Relaxed point defects in Lu3CuSiS7 (P63)

Each is one defect in a periodic cell, named by the atoms that it adds and removes. Nearby atoms may have rearranged, and its site needn't be the most stable one. Unless it was free, the lattice is the bulk crystal's, which may come from another functional.

Cu in place of one S atom (Cu5Lu12S27Si4, charge -3), relaxed in r2SCAN:
48
Lattice="9.6406 0 0 4.8203 8.349 0 0 0 11.5479" pbc="T T T"
S 7.572 0.902 0.001
Lu 9.134 3.091 0.01
Lu 11.979 6.576 0.048
Lu 7.701 7.304 0.072
S 1.807 1.37 0.204
S 5.021 6.473 0.429
Cu 9.538 0.527 1.112
S 9.922 7.612 1.386
S 11.169 4.376 1.486
S 7.769 4.983 1.468
S 4.783 2.859 1.558
Lu 6.72 0.984 2.51
Lu 2.283 1.857 2.83
Si 9.446 4.43 2.762
Lu 5.273 5.393 2.83
Cu 9.213 2.279 3.025
S 12.683 6.987 3.246
S 6.807 7.513 3.268
Cu 9.575 0.083 3.524
S 4.607 0.817 4.32
S 6.754 3.386 4.255
S 3.378 3.925 4.355
S 9.647 5.675 4.509
Si 4.924 2.72 5.191
Lu 9.354 2.976 5.71
Lu 12.053 6.58 5.75
Lu 7.664 7.199 5.753
S 5.094 6.169 6.053
Cu 0.074 0.028 6.2
S 7.687 0.883 6.22
S 1.885 1.302 6.213
S 4.909 2.796 7.322
S 11.224 4.42 7.26
S 7.857 4.814 7.275
S 9.897 7.509 7.266
Si 9.65 5.577 8.124
Lu 5.255 5.425 8.602
Lu 6.919 1.21 8.745
Lu 2.41 1.899 8.734
Cu 0.029 0.028 9.044
S 9.425 2.227 8.971
S 12.722 7.051 8.974
S 6.865 7.497 8.993
S 4.576 0.961 10.086
S 3.326 4.076 10.126
S 6.615 3.653 10.16
S 9.65 5.61 10.241
Si 4.825 2.862 11.014

Cu in place of one S atom (Cu5Lu12S27Si4, charge +2, atomic moments summing to 0.4 μB), loosely relaxed in r2SCAN:
48
Lattice="9.6406 0 0 4.8203 8.349 0 0 0 11.5479" pbc="T T T"
S 7.633 0.848 0.236
S 1.754 1.327 0.339
S 5.071 6.137 0.378
Cu 4.814 8.322 0.457
S 9.909 7.55 1.415
S 11.287 4.435 1.489
S 4.753 2.806 1.606
Lu 6.723 1.282 2.738
Si 10.577 6.019 2.67
Cu 8.362 4.166 2.75
Lu 2.421 1.769 2.915
Lu 5.053 5.273 2.947
S 6.744 7.383 3.121
Cu 14.349 8.262 3.146
S 9.369 2.128 3.183
S 12.416 7.034 3.437
S 4.59 0.795 4.359
S 6.577 3.533 4.368
S 3.211 3.891 4.429
S 9.447 5.488 4.366
Si 4.779 2.718 5.26
Lu 7.568 7.173 5.742
Lu 9.249 2.938 5.823
S 5.045 6.162 6.016
S 1.77 1.283 6.054
Lu 12.047 6.577 6.103
S 7.617 0.903 6.157
Cu 14.447 8.347 6.199
S 11.116 4.377 7.312
S 7.791 4.772 7.259
S 9.777 7.479 7.308
S 4.823 2.746 7.372
Si 9.546 5.545 8.181
Lu 2.423 1.832 8.625
Lu 5.268 5.309 8.59
Lu 6.875 1.24 8.721
S 12.681 7.03 8.859
S 9.415 2.167 8.989
S 6.825 7.459 8.977
Cu 4.814 8.322 9.113
S 3.285 3.972 10.103
S 4.576 0.874 10.165
S 6.634 3.593 10.264
S 9.558 5.545 10.321
Si 4.811 2.809 11.028
Lu 12.059 6.463 11.329
Lu 9.252 2.978 11.544
Lu 7.566 7.236 11.541

Cu in place of one S atom (Cu5Lu12S27Si4, charge -2, atomic moments summing to 0.5 μB), relaxed in r2SCAN:
48
Lattice="9.6406 0 0 4.8203 8.349 0 0 0 11.5479" pbc="T T T"
S 7.586 0.929 0.051
Lu 11.991 6.58 0.066
Lu 7.699 7.264 0.054
S 1.821 1.346 0.229
S 5.037 6.452 0.425
Cu 9.558 0.488 1.091
S 9.905 7.593 1.392
S 11.17 4.348 1.499
S 7.796 4.904 1.487
S 4.791 2.853 1.561
Lu 6.668 0.956 2.539
Lu 2.388 1.837 2.803
Si 9.475 4.467 2.804
Lu 5.272 5.379 2.843
Cu 9.24 2.274 3.017
S 12.674 6.971 3.232
S 6.815 7.498 3.267
Cu 9.574 0.051 3.49
S 4.593 0.816 4.342
S 6.728 3.402 4.27
S 3.365 3.926 4.352
S 9.654 5.709 4.53
Si 4.906 2.729 5.202
Lu 9.318 3.046 5.715
Lu 12.051 6.585 5.758
Lu 7.643 7.213 5.773
S 1.833 1.34 6.139
S 5.082 6.183 6.062
Cu 0.055 0.037 6.207
S 7.68 0.903 6.171
S 4.894 2.803 7.329
S 11.222 4.431 7.262
S 7.856 4.825 7.288
S 9.897 7.525 7.271
Si 9.654 5.593 8.13
Lu 5.24 5.428 8.617
Lu 6.913 1.217 8.724
Lu 2.427 1.905 8.682
S 9.432 2.228 8.946
S 12.714 7.069 8.994
S 6.865 7.51 8.966
Cu 0.029 0.032 9.069
S 4.578 0.954 10.082
S 3.313 4.063 10.136
S 6.615 3.655 10.165
S 9.659 5.612 10.248
Si 4.825 2.854 11.01
Lu 9.173 3.091 11.496

Cu in place of one S atom (Cu5Lu12S27Si4, charge -4, atomic moments summing to 0.5 μB), loosely relaxed in r2SCAN:
48
Lattice="9.6406 0 0 4.8203 8.349 0 0 0 11.5479" pbc="T T T"
S 7.58 0.925 0.031
Lu 9.162 3.079 0.042
Lu 11.982 6.614 0.089
Lu 7.744 7.289 0.072
S 1.848 1.35 0.154
S 5.031 6.474 0.437
Cu 9.578 0.486 1.091
S 9.927 7.656 1.402
S 11.191 4.409 1.458
S 7.792 4.969 1.476
S 4.803 2.876 1.556
Lu 6.773 1.053 2.591
Lu 2.302 1.857 2.764
Si 9.475 4.364 2.768
Lu 5.273 5.399 2.842
Cu 9.262 2.229 2.963
S 12.681 6.982 3.224
S 6.822 7.497 3.275
Cu 9.585 0.06 3.53
S 6.684 3.433 4.317
S 3.328 3.948 4.338
S 4.599 0.844 4.351
S 9.648 5.671 4.485
Si 4.86 2.762 5.219
Lu 9.269 2.951 5.569
Lu 12.034 6.554 5.72
Lu 7.647 7.197 5.755
S 5.07 6.175 6.068
Cu 0.046 0.038 6.167
S 7.649 0.869 6.243
S 1.869 1.291 6.227
S 11.197 4.394 7.235
S 7.845 4.797 7.268
S 9.894 7.488 7.259
S 4.86 2.808 7.351
Si 9.641 5.556 8.112
Lu 5.248 5.427 8.605
Lu 2.411 1.898 8.741
Lu 6.945 1.227 8.773
S 9.434 2.221 9.004
S 12.72 7.06 9.006
S 6.873 7.486 8.991
Cu 0.038 0.022 9.051
S 4.599 0.966 10.079
S 3.332 4.081 10.131
S 6.623 3.669 10.165
S 9.66 5.605 10.234
Si 4.837 2.868 11.011

Cu in place of one Lu atom (Cu5Lu11S28Si4, charge -2), loosely relaxed in r2SCAN:
48
Lattice="9.6406 0 0 4.8203 8.349 0 0 0 11.5479" pbc="T T T"
Lu 11.971 6.555 0.023
Lu 7.541 7.036 0.041
S 7.553 0.816 0.215
S 4.969 6.192 0.348
S 1.883 1.161 0.388
Cu 9.611 0.082 0.451
S 11.166 4.361 1.472
S 7.745 4.73 1.539
S 9.79 7.417 1.495
S 4.796 2.786 1.573
Si 9.55 5.462 2.325
Lu 6.927 1.289 2.718
Lu 2.414 1.819 2.852
Lu 5.262 5.348 2.862
S 12.627 7.119 3.238
S 6.822 7.469 3.24
S 9.439 2.164 3.326
Cu 4.807 8.327 3.441
S 4.672 0.862 4.318
S 6.642 3.548 4.416
S 3.304 3.955 4.351
S 9.637 5.534 4.467
Si 4.845 2.775 5.241
Lu 7.614 7.114 5.749
Lu 9.3 2.977 5.847
Lu 12.012 6.61 5.767
S 1.855 1.268 6.112
S 5.034 6.181 6.082
Cu 0.042 0.019 6.319
S 7.671 0.921 6.275
S 11.202 4.464 7.244
S 9.837 7.532 7.221
S 7.851 4.795 7.302
S 4.83 2.787 7.361
Si 9.636 5.623 8.134
Lu 5.157 5.357 8.639
Lu 2.461 1.765 8.65
Lu 7.002 1.276 8.886
S 12.695 7.059 8.996
S 6.828 7.419 8.992
S 9.529 2.221 9.058
Cu 0.022 0.016 9.16
S 4.614 0.868 10.127
S 3.204 3.923 10.137
S 6.554 3.642 10.179
S 9.65 5.64 10.227
Cu 10.623 3.373 10.81
Si 4.812 2.794 11.001

Cu in place of one Lu atom (Cu5Lu11S28Si4, charge -1, atomic moments summing to 0.8 μB), loosely relaxed in r2SCAN:
48
Lattice="9.6406 0 0 4.8203 8.349 0 0 0 11.5479" pbc="T T T"
Lu 7.539 7.096 0.052
S 7.544 0.816 0.197
S 4.983 6.21 0.344
S 1.757 1.298 0.378
Cu 9.601 0.077 0.465
S 11.177 4.384 1.475
S 7.745 4.756 1.501
S 9.801 7.438 1.473
S 4.777 2.788 1.577
Si 9.526 5.497 2.317
Lu 6.904 1.275 2.713
Lu 2.409 1.845 2.909
Lu 5.263 5.356 2.872
S 12.625 7.11 3.238
S 6.832 7.499 3.194
S 9.427 2.164 3.29
Cu 14.444 8.326 3.417
S 4.681 0.853 4.333
S 6.654 3.541 4.4
S 3.319 3.963 4.366
S 9.644 5.538 4.45
Si 4.862 2.769 5.243
Lu 7.636 7.116 5.727
Lu 9.284 2.98 5.793
Lu 12.033 6.61 5.784
S 1.862 1.266 6.082
S 5.064 6.185 6.059
Cu 0.054 0.019 6.318
S 7.688 0.925 6.294
S 11.215 4.427 7.223
S 7.855 4.776 7.291
S 9.846 7.497 7.256
S 4.852 2.774 7.363
Si 9.65 5.564 8.122
Lu 2.495 1.772 8.597
Lu 5.175 5.342 8.62
Lu 6.991 1.266 8.896
S 12.712 7.055 8.981
S 6.846 7.413 9.008
S 9.558 2.217 9.103
Cu 0.038 0.012 9.196
S 4.587 0.859 10.14
S 3.214 3.924 10.124
S 6.553 3.629 10.184
S 9.67 5.526 10.244
Si 4.806 2.794 11.005
Cu 10.46 3.34 11.003
Lu 11.991 6.563 11.546

Cu in place of one Si atom (Cu5Lu12S28Si3, charge -3), relaxed in r2SCAN:
48
Lattice="9.6406 0 0 4.8203 8.349 0 0 0 11.5479" pbc="T T T"
Lu 9.308 3.114 0.194
Lu 11.907 6.523 0.201
Lu 7.685 7.049 0.22
S 7.677 0.969 0.287
S 1.851 1.22 0.268
S 4.956 6.168 0.282
Cu 0.016 0.014 0.452
S 4.818 2.78 1.542
S 11.328 4.3 1.455
S 7.684 4.727 1.49
S 9.889 7.677 1.468
Cu 9.638 5.571 2.294
Lu 2.425 1.918 2.739
Lu 6.777 1.145 2.756
Lu 5.263 5.305 2.752
S 9.415 2.173 3.165
S 12.668 7.052 3.191
S 6.83 7.462 3.152
Cu 4.815 8.335 3.326
S 4.566 0.862 4.342
S 6.618 3.523 4.378
S 3.295 3.961 4.35
S 9.633 5.563 4.576
Si 4.823 2.776 5.241
Lu 9.294 3.089 5.705
Lu 11.921 6.511 5.704
Lu 7.661 7.078 5.701
S 7.641 0.908 6.124
S 5.02 6.175 6.126
S 1.806 1.271 6.151
Cu 9.646 0.015 6.273
S 4.814 2.773 7.35
S 11.193 4.405 7.315
S 7.834 4.793 7.337
S 9.848 7.514 7.306
Si 9.632 5.578 8.174
Lu 6.91 1.204 8.684
Lu 2.413 1.766 8.708
Lu 5.174 5.391 8.691
S 9.438 2.186 9.067
S 12.637 7.069 9.095
S 6.829 7.431 9.08
Cu 4.811 8.333 9.189
S 4.638 0.863 10.088
S 6.602 3.57 10.118
S 3.281 3.921 10.085
S 9.638 5.572 10.302
Si 4.833 2.78 10.967

Cu in place of one Si atom (Cu5Lu12S28Si3, charge -2, atomic moments summing to 0.8 μB), loosely relaxed in r2SCAN:
48
Lattice="9.6406 0 0 4.8203 8.349 0 0 0 11.5479" pbc="T T T"
Lu 9.292 3.061 0.108
Lu 11.928 6.524 0.146
Lu 7.68 7.104 0.127
S 7.664 0.912 0.312
S 1.818 1.231 0.279
S 4.987 6.143 0.307
Cu 4.832 8.326 0.447
S 11.259 4.289 1.438
S 7.764 4.78 1.461
S 9.872 7.673 1.451
S 4.828 2.802 1.564
Cu 9.671 5.613 2.361
Lu 6.789 1.145 2.813
Lu 2.414 1.9 2.779
Lu 5.251 5.334 2.816
S 9.396 2.171 3.167
S 12.666 7.04 3.191
S 6.833 7.469 3.161
Cu 4.812 8.333 3.329
S 4.565 0.864 4.354
S 6.619 3.53 4.385
S 3.285 3.961 4.357
S 9.626 5.559 4.612
Si 4.821 2.781 5.246
Lu 9.285 3.069 5.727
Lu 11.943 6.505 5.723
Lu 7.657 7.105 5.723
S 7.634 0.897 6.103
S 1.796 1.281 6.133
S 5.031 6.173 6.108
Cu 9.643 0.012 6.259
S 11.195 4.401 7.318
S 7.836 4.797 7.34
S 9.861 7.516 7.31
S 4.818 2.782 7.358
Si 9.636 5.578 8.172
Lu 6.888 1.189 8.661
Lu 2.416 1.793 8.681
Lu 5.191 5.38 8.674
S 9.424 2.175 9.036
S 6.832 7.444 9.043
S 12.651 7.061 9.077
Cu 4.815 8.33 9.172
S 4.619 0.869 10.1
S 6.617 3.553 10.145
S 3.285 3.93 10.102
S 9.642 5.567 10.295
Si 4.831 2.784 10.988

Si in place of one S atom (Cu4Lu12S27Si5, charge -2), relaxed in r2SCAN:
48
Lattice="9.6406 0 0 4.8203 8.349 0 0 0 11.5479" pbc="T T T"
Lu 11.941 6.525 0.049
Lu 7.537 6.943 0.108
S 7.61 0.876 0.214
S 1.796 1.23 0.332
S 4.917 6.163 0.282
Cu 9.618 0.008 0.452
S 11.213 4.379 1.505
S 9.793 7.406 1.488
S 4.752 2.757 1.56
Si 7.622 4.491 1.556
Si 9.488 5.425 2.356
Lu 6.999 1.55 2.73
Lu 2.46 1.838 2.841
Lu 5.229 5.357 2.82
S 12.626 7.2 3.19
S 6.863 7.468 3.192
S 9.539 2.168 3.356
Cu 4.851 8.321 3.442
S 4.71 0.914 4.296
S 3.293 3.971 4.365
S 6.627 3.651 4.464
S 9.717 5.589 4.536
Si 4.849 2.807 5.255
Lu 12.018 6.615 5.703
Lu 7.637 7.113 5.712
Lu 9.333 3.029 5.847
S 5.037 6.202 6.104
S 7.665 0.943 6.155
S 1.88 1.26 6.153
Cu 0.04 0.045 6.276
S 11.233 4.457 7.265
S 7.862 4.831 7.303
S 9.854 7.549 7.252
S 4.796 2.776 7.379
Si 9.666 5.612 8.13
Lu 6.86 1.198 8.689
Lu 2.445 1.752 8.702
Lu 5.149 5.37 8.663
S 9.431 2.188 8.914
S 12.641 7.057 9.007
S 6.803 7.426 9.044
Cu 14.439 8.344 9.123
S 4.607 0.839 10.144
S 6.581 3.568 10.129
S 3.239 3.922 10.127
S 9.63 5.57 10.242
Si 4.806 2.774 10.996
Lu 9.275 3.032 11.502

Si in place of one S atom (Cu4Lu12S27Si5, charge -1, atomic moments summing to 0.5 μB), loosely relaxed in r2SCAN:
48
Lattice="9.6406 0 0 4.8203 8.349 0 0 0 11.5479" pbc="T T T"
Lu 7.512 7.022 0.096
S 7.613 0.868 0.235
S 1.81 1.224 0.343
S 4.939 6.163 0.276
Cu 9.621 0.002 0.458
S 11.249 4.395 1.494
S 9.803 7.424 1.462
S 4.768 2.748 1.573
Si 7.624 4.459 1.635
Si 9.56 5.464 2.345
Lu 6.963 1.422 2.778
Lu 5.161 5.381 2.83
Lu 2.462 1.832 2.881
S 12.628 7.171 3.216
S 6.845 7.467 3.174
S 9.51 2.188 3.287
Cu 4.837 8.342 3.417
S 4.695 0.9 4.32
S 6.641 3.649 4.405
S 3.285 3.969 4.383
S 9.705 5.589 4.507
Si 4.857 2.811 5.241
Lu 7.617 7.109 5.713
Lu 9.324 3.03 5.815
Lu 12.013 6.609 5.756
S 7.658 0.945 6.145
S 1.866 1.271 6.123
S 5.035 6.205 6.096
Cu 0.033 0.047 6.264
S 11.205 4.453 7.275
S 7.841 4.813 7.297
S 9.829 7.531 7.265
S 4.833 2.796 7.366
Si 9.629 5.596 8.147
Lu 6.873 1.22 8.686
Lu 2.458 1.774 8.665
Lu 5.166 5.374 8.657
S 9.443 2.19 8.944
S 12.643 7.065 8.977
S 6.814 7.442 9.039
Cu 14.445 8.344 9.121
S 4.615 0.855 10.136
S 3.25 3.927 10.123
S 6.602 3.591 10.176
S 9.606 5.556 10.269
Si 4.815 2.783 11.006
Lu 9.33 2.959 11.538
Lu 11.951 6.53 11.542

Si in place of one Lu atom (Cu4Lu11S28Si5, charge +1), loosely relaxed in r2SCAN:
48
Lattice="9.6406 0 0 4.8203 8.349 0 0 0 11.5479" pbc="T T T"
Lu 12.123 6.386 0.054
Lu 7.592 7.149 0.051
S 1.947 1.224 0.287
S 7.859 1.362 0.374
S 5.062 6.246 0.393
Cu 9.655 0.116 0.507
S 7.995 4.641 1.368
S 9.965 7.441 1.399
S 11.376 4.35 1.505
S 4.875 2.809 1.633
Si 9.803 5.489 2.276
Lu 2.452 1.837 2.779
Lu 6.959 1.341 2.956
Lu 5.061 5.384 2.953
S 6.87 7.382 3.143
S 12.672 7.16 3.176
S 9.505 2.186 3.301
Cu 0.071 0.001 3.354
S 4.584 0.859 4.361
S 6.574 3.611 4.425
S 3.206 3.927 4.406
S 9.621 5.558 4.402
Si 4.784 2.784 5.266
Lu 11.949 6.532 5.678
Lu 7.583 7.202 5.722
Lu 9.307 3.011 5.756
S 4.971 6.208 6.015
S 7.604 0.915 6.063
S 1.765 1.283 6.284
Cu 9.602 0.03 6.352
S 7.792 4.815 7.216
S 11.173 4.425 7.287
S 9.82 7.491 7.291
S 4.767 2.795 7.388
Si 9.57 5.536 8.107
Lu 6.783 1.184 8.549
Lu 5.1 5.457 8.54
Lu 2.403 1.795 8.828
S 6.753 7.465 9.023
S 12.608 7.098 9.076
S 9.327 2.256 9.176
Cu 9.573 0.05 9.316
S 6.509 3.629 10.08
S 4.675 0.837 10.17
S 3.317 3.987 10.161
S 9.471 5.389 10.263
Si 8.464 3.326 11.014
Si 4.772 2.743 11.093

Si in place of one Cu atom (Cu3Lu12S28Si5, charge +3), loosely relaxed in r2SCAN:
48
Lattice="9.6406 0 0 4.8203 8.349 0 0 0 11.5479" pbc="T T T"
S 5.032 6.38 0.441
S 7.837 0.808 0.452
S 1.612 1.166 0.461
Si 0.01 -0.001 1.241
S 11.159 4.356 1.457
S 7.818 4.835 1.479
S 9.912 7.495 1.453
S 4.817 2.775 1.622
Si 9.633 5.568 2.345
Lu 6.796 1.187 2.984
Lu 2.447 1.882 2.993
Lu 5.239 5.291 2.98
S 9.386 2.176 3.175
S 12.679 7.019 3.164
S 6.853 7.476 3.154
Cu 4.819 8.329 3.543
S 4.566 0.841 4.398
S 6.634 3.525 4.434
S 3.283 3.974 4.404
S 9.634 5.561 4.457
Si 4.823 2.775 5.272
Lu 9.236 3.011 5.773
Lu 12.021 6.49 5.751
Lu 7.632 7.176 5.767
S 7.615 0.857 5.982
S 1.769 1.316 5.996
S 5.075 6.173 5.974
Cu 9.64 0.004 6.189
S 11.19 4.389 7.246
S 9.885 7.508 7.238
S 7.833 4.812 7.273
S 4.811 2.774 7.38
Si 9.639 5.574 8.082
Lu 6.822 1.151 8.539
Lu 2.409 1.863 8.543
Lu 5.228 5.336 8.534
S 9.387 2.167 8.908
S 6.831 7.478 8.907
S 12.687 7.039 8.954
Cu 4.815 8.337 9.038
S 4.574 0.848 10.175
S 6.625 3.523 10.192
S 3.286 3.959 10.182
S 9.645 5.572 10.206
Si 4.825 2.774 11.056
Lu 9.208 3.143 11.416
Lu 11.949 6.406 11.438
Lu 7.756 7.144 11.418

Si in place of one Cu atom (Cu3Lu12S28Si5, charge +2, atomic moments summing to 0.7 μB), loosely relaxed in r2SCAN:
48
Lattice="9.6406 0 0 4.8203 8.349 0 0 0 11.5479" pbc="T T T"
S 7.792 0.816 0.371
S 1.638 1.193 0.38
S 5.038 6.339 0.36
Si 4.826 8.347 1.143
S 11.153 4.357 1.459
S 7.82 4.84 1.485
S 9.912 7.492 1.457
S 4.817 2.776 1.62
Si 9.633 5.569 2.363
Lu 6.841 1.182 2.975
Lu 2.422 1.84 2.983
Lu 5.219 5.332 2.976
S 9.394 2.208 3.234
S 12.649 7.012 3.22
S 6.871 7.453 3.219
Cu 4.815 8.334 3.447
S 4.585 0.841 4.391
S 6.626 3.538 4.426
S 3.275 3.955 4.397
S 9.64 5.566 4.475
Si 4.823 2.774 5.263
Lu 9.246 3.007 5.784
Lu 12.028 6.504 5.764
Lu 7.626 7.169 5.778
S 7.619 0.871 6.022
S 1.783 1.309 6.033
S 5.067 6.162 6.012
Cu 0.003 0.003 6.172
S 11.194 4.391 7.255
S 7.834 4.807 7.284
S 9.882 7.509 7.25
S 4.813 2.774 7.379
Si 9.639 5.574 8.086
Lu 6.829 1.16 8.56
Lu 2.414 1.856 8.56
Lu 5.221 5.342 8.555
S 9.39 2.172 8.919
S 6.834 7.475 8.919
S 12.683 7.037 8.959
Cu 4.815 8.337 9.014
S 4.579 0.85 10.173
S 6.62 3.529 10.188
S 3.283 3.955 10.177
S 9.644 5.568 10.212
Si 4.824 2.776 11.06
Lu 9.2 3.129 11.427
Lu 11.955 6.41 11.446
Lu 7.75 7.15 11.43

One Cu vacancy (Cu7Lu24S56Si8, charge -1), relaxed in r2SCAN:
95
Lattice="9.6406 0 -5.774 -9.6406 0 -5.774 0 16.6979 -5.774" pbc="T T T"
Lu 0.37 13.7 -14.529
S -1.78 15.413 -14.12
S 2 15.805 -14.132
Cu -0.002 16.695 -13.921
S 1.785 11.913 -12.951
S -1.55 12.313 -12.952
S -0.232 9.214 -12.944
S 0.002 5.556 -12.836
S -4.827 13.922 -12.832
S 4.826 13.916 -12.834
Si 0.003 11.149 -12.075
Lu 2.414 6.513 -11.575
Lu -2.024 7.16 -11.571
Lu -5.198 11.361 -11.573
Lu 4.447 11.369 -11.567
Lu 2.777 15.523 -11.562
Lu -0.35 2.911 -11.527
Lu -2.414 14.892 -11.548
Lu 7.289 14.943 -11.529
Lu -6.946 15.539 -11.526
S 2.806 9.243 -11.251
S -3.035 9.642 -11.244
S 0.225 14.512 -11.197
Cu -4.816 8.353 -11.083
Cu 4.819 8.357 -11.084
S 1.566 4.395 -10.06
S -1.777 4.786 -10.06
S 0.241 7.482 -10.062
S -3.277 12.748 -10.056
S 6.384 12.759 -10.061
S -6.617 13.138 -10.053
S -4.611 15.84 -10.054
S 5.049 15.848 -10.055
S 0.002 11.141 -9.955
S 3.039 13.155 -10.046
Si 0.007 5.552 -9.184
Si -4.834 13.915 -9.176
Si 4.83 13.92 -9.174
Lu -2.789 1.179 -8.759
Lu 2.406 1.827 -8.76
Lu -4.431 5.328 -8.681
Lu 5.197 5.331 -8.677
Lu -7.602 9.531 -8.672
Lu 2.031 9.524 -8.686
Lu -2.4 10.175 -8.681
Lu 7.235 10.184 -8.675
Lu 0.37 13.708 -8.621
S -0.231 2.178 -8.359
S -6.593 7.053 -8.359
S 3.044 7.055 -8.356
S -2.797 7.453 -8.359
S 6.839 7.458 -8.357
S -5.048 10.528 -8.352
S 4.588 10.533 -8.361
S -1.784 15.397 -8.345
S 2.012 15.806 -8.334
Cu -4.81 8.339 -8.197
Cu 4.826 8.344 -8.197
Cu -0.005 16.691 -8.177
S -5.028 0.852 -7.17
S 4.547 0.86 -7.177
S -3.017 3.539 -7.176
S 6.594 3.554 -7.152
S 3.249 3.95 -7.181
S -6.353 3.963 -7.166
S -0.232 9.2 -7.176
S 1.794 11.879 -7.169
S -1.56 12.29 -7.163
S 0.005 5.566 -7.065
Si -4.806 2.775 -6.297
Si 4.802 2.783 -6.298
Si -0.001 11.133 -6.297
Lu -0.367 2.99 -5.784
Lu 2.414 6.512 -5.794
Lu -2.027 7.169 -5.792
S 7.654 0.878 -5.48
S -7.888 1.28 -5.487
S -4.579 6.169 -5.464
S 5.06 6.163 -5.468
S 2.81 9.236 -5.465
S -3.038 9.644 -5.464
S 0.228 14.545 -5.473
S -2.013 0.897 -5.416
S 1.778 1.289 -5.415
Cu -0.003 0.002 -5.27
S 1.556 4.398 -4.275
S -1.783 4.802 -4.279
S 0.241 7.492 -4.286
S -4.793 2.789 -4.178
S 4.796 2.79 -4.18
S 0.002 11.111 -4.18
Si 0.005 5.566 -3.402
Lu -2.784 1.171 -2.836
Lu 2.406 1.808 -2.836
S -0.236 2.184 -2.56
